Relaxed structures from a DFT study of N at the coincidence interface of Mo(110) with bcc Ta(110)

They can include metastable forms and reference structures, such as a clean host or a free molecule. Learned potentials proposed many of the starting structures, and made any amorphous part.

A periodic cell (Mo55NTa32), relaxed in r2SCAN with the first 17 atoms held:
88
Lattice="8.1857 0 0 -2.7286 7.7175 0 -0.6268 1.2572 22.9193" pbc="T T T"
Ta 3.364 1.287 19.558
Ta 6.138 2.074 19.581
Ta 0.764 3.126 19.567
Ta 3.575 4.18 19.581
Ta -1.836 4.964 19.558
Ta 0.819 6.128 19.581
Ta 3.491 6.987 19.611
Ta -2.021 7.843 19.581
Mo 5.173 5.881 21.932
Mo 1.683 8.348 21.932
Mo 3.439 3.192 22.01
Mo 6.141 3.328 22.01
Mo -0.281 5.822 22.01
Mo 2.494 5.797 21.977
Mo -1.053 8.415 22.01
Mo 4.36 8.436 21.977
Mo 0.693 3.268 22.154
Mo 0.4 0.722 1.308
Mo 3.168 0.693 1.297
Mo 5.874 0.719 1.308
Mo -0.548 3.323 1.298
Mo 2.221 3.293 1.308
Mo 4.939 3.3 1.316
Mo -1.427 5.877 1.31
Mo 1.32 5.854 1.31
Mo 4.041 5.867 1.286
Mo 1.3 2.009 3.516
Mo 4.027 2.012 3.518
Mo 6.756 2.007 3.521
Mo 0.39 4.585 3.517
Mo 3.116 4.583 3.525
Mo 5.839 4.585 3.521
Mo -0.522 7.152 3.513
Mo 2.212 7.152 3.52
Mo 4.937 7.153 3.525
Mo 5.831 0.724 5.749
Mo -0.536 3.298 5.748
Mo 4.011 5.871 5.749
Mo 0.376 0.723 5.753
Mo 3.104 0.724 5.754
Mo 2.193 3.301 5.752
Mo 4.921 3.299 5.752
Mo -1.443 5.87 5.753
Mo 1.285 5.869 5.754
Mo 1.277 2.012 7.974
Mo 3.991 2.014 7.972
Mo 6.729 2.012 7.965
Mo 0.361 4.594 7.974
Mo 3.082 4.591 7.986
Mo 5.813 4.594 7.977
Mo -0.536 7.154 7.971
Mo 2.175 7.155 7.975
Mo 4.917 7.154 7.972
Mo -0.567 3.289 10.143
Mo 0.389 0.697 10.179
Mo 3.096 0.737 10.188
Mo 5.814 0.732 10.15
Mo 2.143 3.3 10.19
Mo 4.878 3.324 10.199
Mo -1.471 5.853 10.179
Mo 1.236 5.882 10.242
Mo 3.972 5.894 10.177
Ta 6.85 1.906 12.432
Ta 1.359 1.977 12.537
Ta 4.018 2.193 12.491
Mo 5.595 4.505 12.481
Ta 2.877 4.735 12.529
Ta 4.973 7.035 12.494
Ta -0.518 7.126 12.533
Ta -0.023 4.319 12.577
N 1.16 5.9 12.632
Ta 2.316 7.513 12.598
Ta 0.951 5.97 14.943
Ta -1.995 8.033 14.95
Ta 3.443 1.089 14.996
Ta 6.116 2.234 15.005
Ta 3.642 3.981 15.05
Ta -1.838 5.19 14.957
Ta 3.602 6.941 15.044
Ta 0.803 3.146 15.072
Ta 7.571 1.199 17.279
Ta 2.124 2.151 17.3
Ta 4.895 3.106 17.285
Ta -0.553 4.093 17.282
Ta 2.183 5.053 17.306
Ta 4.911 6.018 17.281
Ta -0.567 6.975 17.27
Ta 2.133 7.933 17.288

A periodic cell (Mo55NTa32), relaxed in r2SCAN with the first 17 atoms held:
88
Lattice="8.1857 0 0 -2.7286 7.7175 0 -0.6268 1.2572 22.9193" pbc="T T T"
Ta 3.364 1.287 19.558
Ta 6.138 2.074 19.581
Ta 0.764 3.126 19.567
Ta 3.575 4.18 19.581
Ta -1.836 4.964 19.558
Ta 0.819 6.128 19.581
Ta 3.491 6.987 19.611
Ta -2.021 7.843 19.581
Mo 5.173 5.881 21.932
Mo 1.683 8.348 21.932
Mo 3.439 3.192 22.01
Mo 6.141 3.328 22.01
Mo -0.281 5.822 22.01
Mo 2.494 5.797 21.977
Mo -1.053 8.415 22.01
Mo 4.36 8.436 21.977
Mo 0.693 3.268 22.154
Mo 0.424 0.701 1.308
Mo 3.19 0.673 1.294
Mo 5.896 0.697 1.307
Mo -0.527 3.303 1.301
Mo 2.243 3.272 1.308
Mo 4.96 3.279 1.316
Mo 1.342 5.833 1.308
Mo 4.064 5.845 1.286
Mo -1.404 5.857 1.31
Mo 1.343 1.974 3.515
Mo 4.07 1.975 3.517
Mo 6.798 1.971 3.519
Mo 0.431 4.549 3.518
Mo 3.159 4.548 3.526
Mo 5.882 4.549 3.522
Mo -0.48 7.117 3.513
Mo 2.253 7.118 3.519
Mo 4.978 7.119 3.524
Mo 5.896 0.672 5.75
Mo -0.473 3.245 5.75
Mo 4.075 5.82 5.747
Mo 0.436 0.672 5.754
Mo 3.167 0.672 5.753
Mo 2.256 3.247 5.75
Mo 4.987 3.244 5.752
Mo -1.38 5.819 5.754
Mo 1.346 5.82 5.752
Mo 1.354 1.94 7.974
Mo 4.086 1.938 7.972
Mo 6.819 1.94 7.984
Mo 0.437 4.524 7.972
Mo 3.171 4.518 7.966
Mo 5.91 4.518 7.975
Mo -0.471 7.102 7.97
Mo 2.261 7.097 7.973
Mo 5 7.097 7.975
Mo 4.076 5.781 10.142
Mo 0.465 0.631 10.238
Mo 5.916 0.625 10.189
Mo 3.18 0.669 10.186
Mo -0.435 3.216 10.176
Mo 2.269 3.228 10.152
Mo 5.026 3.211 10.197
Mo -1.386 5.784 10.18
Mo 1.315 5.821 10.181
Ta 3.029 4.599 12.435
Ta 7.025 1.786 12.529
Ta 4.246 2.025 12.489
Mo 5.901 4.274 12.479
Ta 0.306 4.532 12.506
Ta -0.502 7.105 12.533
Ta 2.201 7.164 12.529
Ta 1.643 2.189 12.6
Ta 4.873 6.634 12.567
N -2.216 8.276 12.635
Ta 0.871 6.028 14.949
Ta -2.084 8.091 14.94
Ta 3.393 1.126 14.997
Ta 6.059 2.252 15.048
Ta 3.615 4.036 15.006
Ta -1.862 5.208 14.954
Ta 0.701 3.206 15.06
Ta 3.504 7.026 15.055
Ta 7.547 1.22 17.299
Ta 2.089 2.177 17.303
Ta 4.838 3.155 17.285
Ta -0.589 4.117 17.28
Ta 2.157 5.071 17.288
Ta 4.88 6.048 17.279
Ta -0.609 7.009 17.27
Ta 2.098 7.961 17.289

A periodic cell (Mo55NTa32), relaxed in r2SCAN with the first 17 atoms held:
88
Lattice="8.1857 0 0 -2.7286 7.7175 0 -0.6268 1.2572 22.9193" pbc="T T T"
Ta 3.364 1.287 19.558
Ta 6.138 2.074 19.581
Ta 0.764 3.126 19.567
Ta 3.575 4.18 19.581
Ta -1.836 4.964 19.558
Ta 0.819 6.128 19.581
Ta 3.491 6.987 19.611
Ta -2.021 7.843 19.581
Mo 5.173 5.881 21.932
Mo 1.683 8.348 21.932
Mo 3.439 3.192 22.01
Mo 6.141 3.328 22.01
Mo -0.281 5.822 22.01
Mo 2.494 5.797 21.977
Mo -1.053 8.415 22.01
Mo 4.36 8.436 21.977
Mo 0.693 3.268 22.154
Mo 0.429 0.736 1.309
Mo 3.197 0.711 1.296
Mo 5.902 0.737 1.307
Mo -0.519 3.34 1.299
Mo 2.249 3.307 1.305
Mo 4.967 3.318 1.315
Mo -1.396 5.892 1.312
Mo 1.35 5.87 1.309
Mo 4.071 5.882 1.284
Mo 1.351 2.034 3.516
Mo 4.08 2.039 3.515
Mo 6.807 2.033 3.521
Mo 0.444 4.61 3.517
Mo 3.168 4.609 3.525
Mo 5.891 4.611 3.523
Mo -0.471 7.178 3.513
Mo 2.264 7.178 3.519
Mo 4.987 7.182 3.525
Mo 5.907 0.764 5.749
Mo 5 3.337 5.749
Mo -1.365 5.912 5.749
Mo 1.363 5.911 5.749
Mo 0.451 0.764 5.751
Mo 3.183 0.765 5.757
Mo -0.457 3.338 5.752
Mo 2.271 3.337 5.75
Mo 4.089 5.912 5.752
Mo 1.377 2.057 7.978
Mo 4.091 2.051 7.969
Mo 6.833 2.055 7.975
Mo 0.467 4.633 7.973
Mo 3.181 4.636 7.977
Mo 5.92 4.639 7.966
Mo -0.443 7.213 7.965
Mo 2.272 7.213 7.979
Mo 5.005 7.213 7.975
Mo 5.032 3.379 10.14
Mo -1.353 5.927 10.146
Mo 0.485 0.759 10.188
Mo 3.2 0.792 10.228
Mo 5.931 0.807 10.191
Mo -0.406 3.338 10.187
Mo 2.305 3.37 10.19
Mo 1.345 5.936 10.191
Mo 4.074 5.957 10.185
Mo 5.897 4.609 12.365
Ta 1.528 2.024 12.524
Ta 7.012 2.035 12.518
Ta 4.363 2.434 12.527
Ta 0.405 4.556 12.513
Ta 3.102 4.797 12.52
Ta 4.96 7.131 12.5
Ta 2.196 7.344 12.517
Ta -0.635 6.934 12.628
N 3.235 0.837 12.664
Ta 3.377 1.052 14.949
Ta -1.913 5.094 14.94
Ta 0.674 3.098 15.027
Ta 0.867 5.929 15.006
Ta 3.51 6.883 15.009
Ta -2.085 7.988 15.005
Ta 6.062 2.097 15.058
Ta 3.507 3.938 15.062
Ta 7.543 1.162 17.301
Ta 2.081 2.129 17.304
Ta 4.844 3.09 17.282
Ta -0.602 4.067 17.276
Ta 2.137 5.032 17.307
Ta 4.877 5.989 17.273
Ta -0.615 6.956 17.282
Ta 2.094 7.908 17.29

A periodic cell (Mo55NTa32), relaxed in r2SCAN with the first 17 atoms held:
88
Lattice="8.1857 0 0 -2.7286 7.7175 0 -0.6268 1.2572 22.9193" pbc="T T T"
Ta 3.364 1.287 19.558
Ta 6.138 2.074 19.581
Ta 0.764 3.126 19.567
Ta 3.575 4.18 19.581
Ta -1.836 4.964 19.558
Ta 0.819 6.128 19.581
Ta 3.491 6.987 19.611
Ta -2.021 7.843 19.581
Mo 5.173 5.881 21.932
Mo 1.683 8.348 21.932
Mo 3.439 3.192 22.01
Mo 6.141 3.328 22.01
Mo -0.281 5.822 22.01
Mo 2.494 5.797 21.977
Mo -1.053 8.415 22.01
Mo 4.36 8.436 21.977
Mo 0.693 3.268 22.154
Mo 0.419 0.707 1.301
Mo 3.185 0.678 1.288
Mo 5.892 0.702 1.3
Mo -0.53 3.308 1.293
Mo 2.239 3.278 1.303
Mo 4.955 3.285 1.309
Mo 1.336 5.838 1.301
Mo -1.41 5.862 1.305
Mo 4.059 5.851 1.278
Mo 1.332 1.981 3.505
Mo 4.061 1.983 3.505
Mo 6.788 1.981 3.508
Mo 0.421 4.558 3.506
Mo 3.149 4.556 3.512
Mo 5.872 4.557 3.509
Mo -0.491 7.124 3.502
Mo 2.246 7.124 3.508
Mo 4.973 7.124 3.515
Mo 0.418 0.681 5.734
Mo 3.154 0.678 5.733
Mo 5.889 0.678 5.723
Mo -0.492 3.26 5.737
Mo 2.244 3.257 5.727
Mo 4.976 3.257 5.729
Mo -1.395 5.832 5.745
Mo 1.33 5.833 5.735
Mo 4.064 5.836 5.733
Mo 4.087 1.935 7.91
Mo 1.319 1.953 7.93
Mo 3.16 4.549 7.928
Mo 6.785 1.966 7.966
Mo 0.419 4.538 7.953
Mo 5.888 4.541 7.975
Mo -0.483 7.104 7.957
Mo 2.237 7.111 7.959
Mo 4.971 7.11 7.967
Mo 2.368 3.164 9.991
Mo 0.425 0.666 10.168
Mo 3.142 0.656 10.164
Mo 5.863 0.679 10.181
Mo -0.478 3.272 10.225
Mo 4.984 3.26 10.176
Mo -1.444 5.836 10.21
Mo 1.262 5.804 10.216
Mo 4.021 5.836 10.164
N 1.218 3.953 11.397
Ta 4.056 2.085 12.444
Ta 6.815 1.903 12.478
Ta 1.335 2.047 12.488
Mo 5.623 4.468 12.486
Ta 2.921 4.676 12.472
Ta 4.939 7.02 12.493
Ta 2.155 7.241 12.54
Ta -0.55 7.182 12.588
Ta -0.032 4.599 12.823
Ta 3.395 1.129 14.969
Ta 6.074 2.305 15.025
Ta 3.576 4.019 15.035
Ta -1.914 5.26 14.997
Ta 0.921 6.037 15.031
Ta 3.539 7.011 15.018
Ta -2.071 8.093 14.974
Ta 0.752 3.165 15.098
Ta 7.545 1.223 17.293
Ta 2.098 2.173 17.307
Ta 4.856 3.144 17.269
Ta -0.581 4.12 17.302
Ta 2.165 5.068 17.318
Ta 4.87 6.051 17.286
Ta -0.599 7.006 17.291
Ta 2.108 7.955 17.282

A periodic cell (Mo55NTa32), relaxed in r2SCAN with the first 17 atoms held:
88
Lattice="8.1857 0 0 -2.7286 7.7175 0 -0.6268 1.2572 22.9193" pbc="T T T"
Ta 3.364 1.287 19.558
Ta 6.138 2.074 19.581
Ta 0.764 3.126 19.567
Ta 3.575 4.18 19.581
Ta -1.836 4.964 19.558
Ta 0.819 6.128 19.581
Ta 3.491 6.987 19.611
Ta -2.021 7.843 19.581
Mo 5.173 5.881 21.932
Mo 1.683 8.348 21.932
Mo 3.439 3.192 22.01
Mo 6.141 3.328 22.01
Mo -0.281 5.822 22.01
Mo 2.494 5.797 21.977
Mo -1.053 8.415 22.01
Mo 4.36 8.436 21.977
Mo 0.693 3.268 22.154
Mo 0.403 0.713 1.301
Mo 3.169 0.685 1.291
Mo 5.876 0.71 1.301
Mo -0.548 3.315 1.29
Mo 2.222 3.286 1.302
Mo 4.94 3.292 1.309
Mo 1.321 5.847 1.301
Mo -1.426 5.868 1.305
Mo 4.043 5.859 1.279
Mo 1.302 1.997 3.504
Mo 4.03 1.999 3.506
Mo 6.76 1.994 3.507
Mo 0.389 4.575 3.509
Mo 3.12 4.57 3.513
Mo 5.842 4.572 3.51
Mo -0.52 7.138 3.501
Mo 2.216 7.137 3.508
Mo 4.941 7.14 3.514
Mo 0.384 0.703 5.736
Mo 3.106 0.705 5.733
Mo 5.835 0.706 5.726
Mo -0.527 3.283 5.733
Mo 2.191 3.286 5.724
Mo 4.926 3.284 5.729
Mo 1.288 5.845 5.733
Mo 4.022 5.85 5.736
Mo -1.437 5.851 5.745
Mo 3.976 2.003 7.91
Mo 6.75 2.002 7.927
Mo 2.187 7.116 7.931
Mo 1.286 1.983 7.959
Mo 0.374 4.561 7.967
Mo 3.104 4.555 7.966
Mo 5.831 4.57 7.974
Mo -0.54 7.135 7.957
Mo 4.923 7.131 7.954
Mo 5.706 0.789 9.989
Mo 0.379 0.631 10.215
Mo 3.083 0.685 10.164
Mo -0.511 3.242 10.163
Mo 2.198 3.257 10.181
Mo 4.924 3.288 10.176
Mo -1.417 5.804 10.209
Mo 1.271 5.842 10.17
Mo 4.03 5.859 10.226
N 4.106 7.684 11.394
Ta 4.124 2.019 12.443
Ta 6.948 1.81 12.474
Ta 1.432 1.943 12.543
Mo 5.848 4.288 12.485
Ta 0.295 4.493 12.505
Ta 3.031 4.559 12.484
Ta 2.271 7.159 12.479
Ta -0.44 7.094 12.588
Ta 5.137 6.717 12.814
Ta 3.437 1.092 14.97
Ta 6.111 2.195 15.034
Ta 0.787 3.168 15.033
Ta 3.695 4.019 15.029
Ta -1.772 5.156 14.992
Ta 0.948 5.975 14.974
Ta -2.019 8.078 15.031
Ta 3.533 6.982 15.083
Ta 7.562 1.205 17.312
Ta 2.115 2.161 17.294
Ta 4.884 3.126 17.269
Ta -0.547 4.087 17.287
Ta 2.189 5.055 17.301
Ta 4.913 6.026 17.305
Ta -0.573 6.984 17.291
Ta 2.122 7.941 17.293

A periodic cell (Mo55NTa32), relaxed in r2SCAN with the first 17 atoms held:
88
Lattice="8.1857 0 0 -2.7286 7.7175 0 -0.6268 1.2572 22.9193" pbc="T T T"
Ta 3.364 1.287 19.558
Ta 6.138 2.074 19.581
Ta 0.764 3.126 19.567
Ta 3.575 4.18 19.581
Ta -1.836 4.964 19.558
Ta 0.819 6.128 19.581
Ta 3.491 6.987 19.611
Ta -2.021 7.843 19.581
Mo 5.173 5.881 21.932
Mo 1.683 8.348 21.932
Mo 3.439 3.192 22.01
Mo 6.141 3.328 22.01
Mo -0.281 5.822 22.01
Mo 2.494 5.797 21.977
Mo -1.053 8.415 22.01
Mo 4.36 8.436 21.977
Mo 0.693 3.268 22.154
Mo 0.425 0.717 1.301
Mo 3.192 0.691 1.291
Mo 5.898 0.715 1.3
Mo -0.522 3.319 1.294
Mo 2.247 3.29 1.299
Mo 4.963 3.297 1.31
Mo -1.401 5.874 1.304
Mo 1.346 5.851 1.302
Mo 4.066 5.863 1.28
Mo 1.35 1.999 3.507
Mo 4.074 2.005 3.506
Mo 6.803 2 3.509
Mo 0.438 4.578 3.506
Mo 3.162 4.577 3.513
Mo 5.886 4.577 3.509
Mo -0.475 7.146 3.502
Mo 2.256 7.147 3.509
Mo 4.982 7.15 3.514
Mo 0.446 0.721 5.735
Mo 3.172 0.716 5.746
Mo 5.896 0.717 5.737
Mo -0.46 3.282 5.723
Mo 2.259 3.285 5.735
Mo 4.992 3.283 5.73
Mo -1.371 5.862 5.733
Mo 1.349 5.863 5.737
Mo 4.084 5.861 5.727
Mo 3.164 4.56 7.93
Mo 5.938 4.558 7.921
Mo 5.004 7.164 7.932
Mo 1.354 2.005 7.966
Mo 4.084 1.992 7.969
Mo 6.814 2.006 7.961
Mo 0.442 4.581 7.96
Mo 2.269 7.148 7.953
Mo -0.453 7.151 7.961
Mo 4.199 5.771 9.988
Mo 0.447 0.71 10.171
Mo 3.139 0.75 10.207
Mo 5.876 0.7 10.232
Mo -0.47 3.295 10.178
Mo 2.24 3.31 10.175
Mo 5.002 3.282 10.172
Mo -1.361 5.869 10.164
Mo 1.339 5.92 10.218
N 3.053 6.598 11.367
Mo 5.777 4.524 12.406
Ta 1.395 2.032 12.538
Ta 6.884 2.023 12.488
Ta 4.084 2.212 12.489
Ta 0.257 4.591 12.527
Ta 2.98 4.749 12.473
Ta 4.903 7.078 12.463
Ta -0.58 7.149 12.582
Ta 2.034 7.432 12.873
Ta -1.879 5.187 14.916
Ta 3.345 1.13 15.023
Ta 6.016 2.173 15.034
Ta 0.692 3.16 15.039
Ta 3.571 3.999 15.035
Ta 0.86 5.965 15.032
Ta -2.091 8.063 14.971
Ta 3.554 6.935 15.089
Ta 7.535 1.2 17.296
Ta 2.075 2.167 17.309
Ta 4.844 3.122 17.273
Ta -0.594 4.093 17.27
Ta 2.157 5.055 17.317
Ta 4.885 6.018 17.283
Ta -0.613 6.982 17.29
Ta 2.092 7.939 17.316

A periodic cell (Mo54NTa32), relaxed in r2SCAN with the first 17 atoms held:
87
Lattice="8.1857 0 0 -2.7286 7.7175 0 -0.6268 1.2572 22.9193" pbc="T T T"
Ta 3.364 1.287 19.558
Ta 6.138 2.074 19.581
Ta 0.764 3.126 19.567
Ta 3.575 4.18 19.581
Ta -1.836 4.964 19.558
Ta 0.819 6.128 19.581
Ta 3.491 6.987 19.611
Ta -2.021 7.843 19.581
Mo 5.173 5.881 21.932
Mo 1.683 8.348 21.932
Mo 3.439 3.192 22.01
Mo 6.141 3.328 22.01
Mo -0.281 5.822 22.01
Mo 2.494 5.797 21.977
Mo -1.053 8.415 22.01
Mo 4.36 8.436 21.977
Mo 0.693 3.268 22.154
Mo 0.428 0.731 1.321
Mo 3.194 0.704 1.308
Mo 5.901 0.732 1.317
Mo -0.521 3.334 1.309
Mo 2.247 3.303 1.315
Mo 4.964 3.31 1.327
Mo -1.399 5.886 1.324
Mo 1.346 5.865 1.321
Mo 4.069 5.876 1.293
Mo 1.347 2.027 3.534
Mo 4.076 2.031 3.534
Mo 6.803 2.025 3.539
Mo 0.438 4.601 3.537
Mo 3.164 4.602 3.545
Mo 5.888 4.605 3.539
Mo -0.473 7.172 3.536
Mo 2.259 7.169 3.539
Mo 4.984 7.174 3.546
Mo 0.443 0.749 5.776
Mo 3.173 0.748 5.776
Mo 5.899 0.751 5.78
Mo -0.467 3.324 5.774
Mo 2.264 3.321 5.782
Mo 4.99 3.321 5.779
Mo -1.376 5.893 5.784
Mo 1.355 5.895 5.775
Mo 4.081 5.896 5.773
Mo 1.367 2.044 8.012
Mo 6.824 2.036 8.003
Mo 4.095 2.052 8.016
Mo 0.443 4.628 8.008
Mo 3.17 4.62 8.005
Mo 5.91 4.622 8.016
Mo -0.454 7.196 7.99
Mo 2.267 7.195 8.012
Mo 5.012 7.186 8.009
Mo 0.488 0.749 10.218
Mo 3.205 0.793 10.23
Mo 5.933 0.788 10.241
Mo -0.433 3.297 10.187
Mo 2.291 3.362 10.24
Mo 5.024 3.365 10.236
Mo 1.338 5.934 10.22
Mo 4.049 5.915 10.188
Mo -1.391 5.866 10.305
Ta 5.107 7.004 12.445
Ta 6.99 2.06 12.545
Ta 0.247 4.655 12.451
Ta 3.142 4.785 12.544
N -1.59 5.584 12.457
Ta 1.506 2.123 12.566
Ta 4.261 2.287 12.561
Ta -0.347 7.346 12.639
Ta 2.295 7.353 12.562
Ta 6.245 5.086 14.531
Ta 3.401 1.097 14.993
Ta 0.602 3.183 15.003
Ta 0.889 6.001 14.975
Ta 3.602 6.848 14.991
Ta -2.04 8.047 14.974
Ta 6.069 2.099 15.08
Ta 3.491 3.949 15.083
Ta -0.628 4.102 17.222
Ta 4.908 5.981 17.221
Ta 7.545 1.168 17.288
Ta 2.059 2.147 17.303
Ta 4.84 3.094 17.283
Ta 2.132 5.048 17.295
Ta -0.603 6.981 17.264
Ta 2.105 7.904 17.286

A slab (Mo55NTa32), relaxed in r2SCAN with the first 17 atoms held:
88
Lattice="8.1857 0 0 -2.7286 7.7175 0 0 0 35.09" pbc="T T F"
Ta 0.708 0.125 13.314
Ta 3.364 1.287 13.292
Ta 6.138 2.074 13.314
Ta 0.764 3.126 13.301
Ta 3.575 4.18 13.314
Ta 6.35 4.964 13.292
Ta 0.819 6.128 13.314
Ta 3.491 6.987 13.344
Mo 4.412 0.63 15.666
Mo 1.676 0.697 15.743
Mo 7.089 0.718 15.71
Mo 3.439 3.192 15.743
Mo 6.141 3.328 15.743
Mo -0.281 5.822 15.743
Mo 2.494 5.797 15.71
Mo 5.173 5.881 15.666
Mo 0.693 3.268 15.888
N 0.772 6.014 6.23
Ta 7.531 1.238 6.438
Ta 4.929 3.079 6.438
Ta 2.407 4.85 6.444
Ta -0.872 7.168 6.442
Ta 4.783 0.101 6.523
Ta 2.149 2.144 6.487
Ta -0.513 4.208 6.527
Ta 4.85 6.023 6.473
Ta 3.479 1.181 8.716
Ta 6.224 2.147 8.666
Ta 0.785 3.13 8.719
Ta 6.242 5.066 8.708
Ta 0.778 6.018 8.674
Ta 3.49 6.959 8.707
Ta 0.69 0.271 8.759
Ta 3.574 4.04 8.761
Ta 4.832 0.211 11.002
Ta 7.564 1.191 11.009
Ta 2.122 2.163 11.031
Ta 4.883 3.109 11.011
Ta -0.566 4.102 11.011
Ta 2.136 5.063 11.022
Ta 4.874 6.004 11.009
Ta -0.596 6.973 11.015
Mo 2.558 1.95 17.946
Mo 3.431 7.122 17.945
Mo -0.209 1.98 17.963
Mo 5.264 1.976 17.959
Mo -1.163 4.581 17.958
Mo 1.61 4.55 17.959
Mo 4.327 4.556 17.971
Mo -2.038 7.136 17.965
Mo 0.71 7.111 17.963
Mo 1.604 0.688 20.17
Mo 4.337 0.695 20.181
Mo 7.065 0.695 20.184
Mo 0.705 3.262 20.177
Mo 3.432 3.273 20.171
Mo 6.156 3.265 20.177
Mo -0.209 5.84 20.174
Mo 2.518 5.84 20.184
Mo 5.241 5.842 20.184
Mo -0.217 1.982 22.408
Mo 2.518 1.98 22.435
Mo 5.247 1.978 22.406
Mo 4.334 4.549 22.403
Mo -1.121 4.554 22.411
Mo 1.603 4.558 22.408
Mo -2.028 7.129 22.403
Mo 0.702 7.125 22.406
Mo 3.426 7.126 22.41
Mo 1.621 0.715 24.624
Mo 7.072 0.708 24.648
Mo 3.412 3.246 24.625
Mo 6.146 3.258 24.646
Mo 2.508 5.826 24.648
Mo 5.243 5.841 24.624
Mo -0.207 5.853 24.648
Mo 4.358 0.679 24.659
Mo 0.674 3.284 24.659
Mo 2.519 1.98 26.72
Mo -0.246 2.01 26.797
Mo 5.277 1.955 26.801
Mo 4.333 4.55 26.803
Mo 1.572 4.575 26.798
Mo -2.032 7.132 26.803
Mo 0.73 7.105 26.801
Mo -1.143 4.57 26.89
Mo 3.442 7.113 26.892
Mo 5.246 5.839 28.589

A slab (Mo55NTa32), relaxed in r2SCAN with the first 17 atoms held:
88
Lattice="8.1857 0 0 -2.7286 7.7175 0 0 0 35.09" pbc="T T F"
Ta 0.708 0.125 13.314
Ta 3.364 1.287 13.292
Ta 6.138 2.074 13.314
Ta 0.764 3.126 13.301
Ta 3.575 4.18 13.314
Ta 6.35 4.964 13.292
Ta 0.819 6.128 13.314
Ta 3.491 6.987 13.344
Mo 4.412 0.63 15.666
Mo 1.676 0.697 15.743
Mo 7.089 0.718 15.71
Mo 3.439 3.192 15.743
Mo 6.141 3.328 15.743
Mo -0.281 5.822 15.743
Mo 2.494 5.797 15.71
Mo 5.173 5.881 15.666
Mo 0.693 3.268 15.888
N 3.027 6.313 5.502
Ta 4.896 0.138 6.432
Ta 1.995 4.845 6.38
Ta 4.771 6.016 6.427
Ta 7.656 1.278 6.528
Ta 2.181 2.005 6.481
Ta 4.828 3.102 6.516
Ta -0.75 4.079 6.477
Ta -0.603 6.942 6.513
Ta 0.769 0.22 8.714
Ta 3.492 1.183 8.729
Ta 6.222 2.151 8.713
Ta 0.761 3.106 8.682
Ta 3.479 4.091 8.694
Ta 6.222 5.041 8.724
Ta 0.783 5.998 8.691
Ta 3.497 6.975 8.744
Ta 4.853 0.235 11.008
Ta 7.586 1.189 11.025
Ta 2.132 2.165 11.033
Ta 4.867 3.126 11.013
Ta -0.584 4.086 11.02
Ta 2.134 5.059 11.005
Ta 4.872 6.01 11.004
Ta -0.591 6.976 11.011
Mo 2.56 1.95 17.946
Mo 3.433 7.123 17.945
Mo -0.208 1.98 17.963
Mo 5.265 1.976 17.959
Mo -1.161 4.581 17.957
Mo 1.611 4.55 17.959
Mo 4.328 4.557 17.971
Mo -2.036 7.136 17.966
Mo 0.712 7.111 17.963
Mo 1.608 0.688 20.171
Mo 4.34 0.695 20.182
Mo 7.069 0.695 20.184
Mo 0.709 3.262 20.177
Mo 3.435 3.273 20.171
Mo 6.159 3.265 20.177
Mo -0.205 5.841 20.174
Mo 2.522 5.84 20.184
Mo 5.245 5.842 20.184
Mo -0.211 1.984 22.408
Mo 2.524 1.981 22.436
Mo 5.253 1.98 22.407
Mo -1.115 4.556 22.411
Mo 1.609 4.559 22.408
Mo 4.34 4.55 22.403
Mo -2.021 7.131 22.403
Mo 0.708 7.127 22.406
Mo 3.432 7.128 22.41
Mo 1.628 0.718 24.624
Mo 7.08 0.71 24.648
Mo 3.42 3.249 24.625
Mo 6.154 3.26 24.647
Mo 2.515 5.828 24.647
Mo 5.25 5.844 24.624
Mo -0.199 5.855 24.648
Mo 4.366 0.681 24.659
Mo 0.681 3.286 24.659
Mo 2.526 1.984 26.72
Mo -0.238 2.013 26.797
Mo 5.285 1.958 26.801
Mo 1.58 4.579 26.798
Mo 4.341 4.552 26.803
Mo -2.023 7.135 26.803
Mo 0.739 7.109 26.801
Mo -1.134 4.574 26.89
Mo 3.451 7.116 26.892
Mo 5.249 5.847 28.589
